Relaxed structures from a DFT study of these cases:
- a single Mo adatom on bare β-Mo2N(001)
- a 2-atom Mo cluster on bare β-Mo2N(001)
- a 3-atom Mo cluster on bare β-Mo2N(001)
- a 4-atom Mo cluster on bare β-Mo2N(001)
- a 5-atom Mo cluster on bare β-Mo2N(001)
- a 6-atom Mo cluster on bare β-Mo2N(001)

They can include metastable forms and reference structures, such as a clean host or a free molecule. Learned potentials proposed many of the starting structures, and made any amorphous part.

A slab (Mo70N32, net moment 0.3 μB), relaxed in RPBE with the first 48 atoms held:
102
Lattice="12.0144 0 0 0 12.0144 0 0 0 24.9" pbc="T T F"
Mo 3.004 0 2
Mo 9.011 0 2
Mo 0 3.004 2
Mo 6.007 3.004 2
Mo 3.004 6.007 2
Mo 9.011 6.007 2
Mo 0 9.011 2
Mo 6.007 9.011 2
N 4.505 1.502 2.11
N 10.513 1.502 2.11
N 1.502 4.505 2.11
N 7.509 4.505 2.11
N 4.505 7.509 2.11
N 10.513 7.509 2.11
N 1.502 10.513 2.11
N 7.509 10.513 2.11
Mo 0 0 2.221
Mo 6.007 0 2.221
Mo 3.004 3.004 2.221
Mo 9.011 3.004 2.221
Mo 0 6.007 2.221
Mo 6.007 6.007 2.221
Mo 3.004 9.011 2.221
Mo 9.011 9.011 2.221
Mo 1.502 1.502 3.975
Mo 7.509 1.502 3.975
Mo 4.505 4.505 3.975
Mo 10.513 4.505 3.975
Mo 1.502 7.509 3.975
Mo 7.509 7.509 3.975
Mo 4.505 10.513 3.975
Mo 10.513 10.513 3.975
N 3.004 0 4.085
N 9.011 0 4.085
N 0 3.004 4.085
N 6.007 3.004 4.085
N 3.004 6.007 4.085
N 9.011 6.007 4.085
N 0 9.011 4.085
N 6.007 9.011 4.085
Mo 4.505 1.502 4.196
Mo 10.513 1.502 4.196
Mo 1.502 4.505 4.196
Mo 7.509 4.505 4.196
Mo 4.505 7.509 4.196
Mo 10.513 7.509 4.196
Mo 1.502 10.513 4.196
Mo 7.509 10.513 4.196
Mo 0.015 5.996 5.962
N 1.509 1.499 6.115
N 7.512 1.506 6.104
N 4.512 4.503 6.101
N 10.519 4.514 6.148
N 1.507 7.509 6.118
N 7.509 7.523 6.11
N 4.501 10.511 6.108
N 10.527 10.519 6.116
Mo 0.001 0.02 6.247
Mo 6.002 0.006 6.205
Mo 3.035 2.956 6.164
Mo 9.022 3.002 6.231
Mo 6.003 6.032 6.239
Mo 8.985 9.052 6.166
Mo 3.037 0.02 6.34
Mo 5.971 2.97 6.33
Mo 11.988 2.969 6.297
Mo 8.915 5.938 6.309
Mo 3.083 6.075 6.298
Mo 3.002 9.001 6.252
Mo 5.998 9.016 6.341
Mo 0.087 9.096 6.312
Mo 8.989 12.001 6.331
N 0.066 6.035 8.047
Mo 7.504 1.449 8.109
Mo 4.514 1.495 8.06
Mo 10.548 1.525 8.13
Mo 4.504 4.519 8.105
Mo 7.52 4.534 8.138
Mo 4.488 7.5 8.079
Mo 10.518 7.528 8.117
Mo 1.474 10.492 8.137
Mo 4.525 10.523 8.111
Mo 7.475 10.555 8.069
Mo 1.451 1.571 8.157
Mo 7.511 7.392 8.176
Mo 1.548 7.608 8.209
Mo 10.586 10.533 8.179
Mo 10.437 4.344 8.272
Mo 1.433 4.398 8.271
N 8.934 9.091 8.293
N 0.028 0.024 8.449
N 8.912 2.92 8.431
N 3.093 2.966 8.371
N 5.984 0.009 8.481
N 5.943 5.998 8.463
N 3.085 9.057 8.484
Mo 0.134 3.429 9.971
Mo 9.248 6.141 9.953
Mo 11.845 8.811 9.997
Mo 11.823 6.058 10.11
Mo 9.302 8.629 10.31
Mo 10.799 7.5 11.843
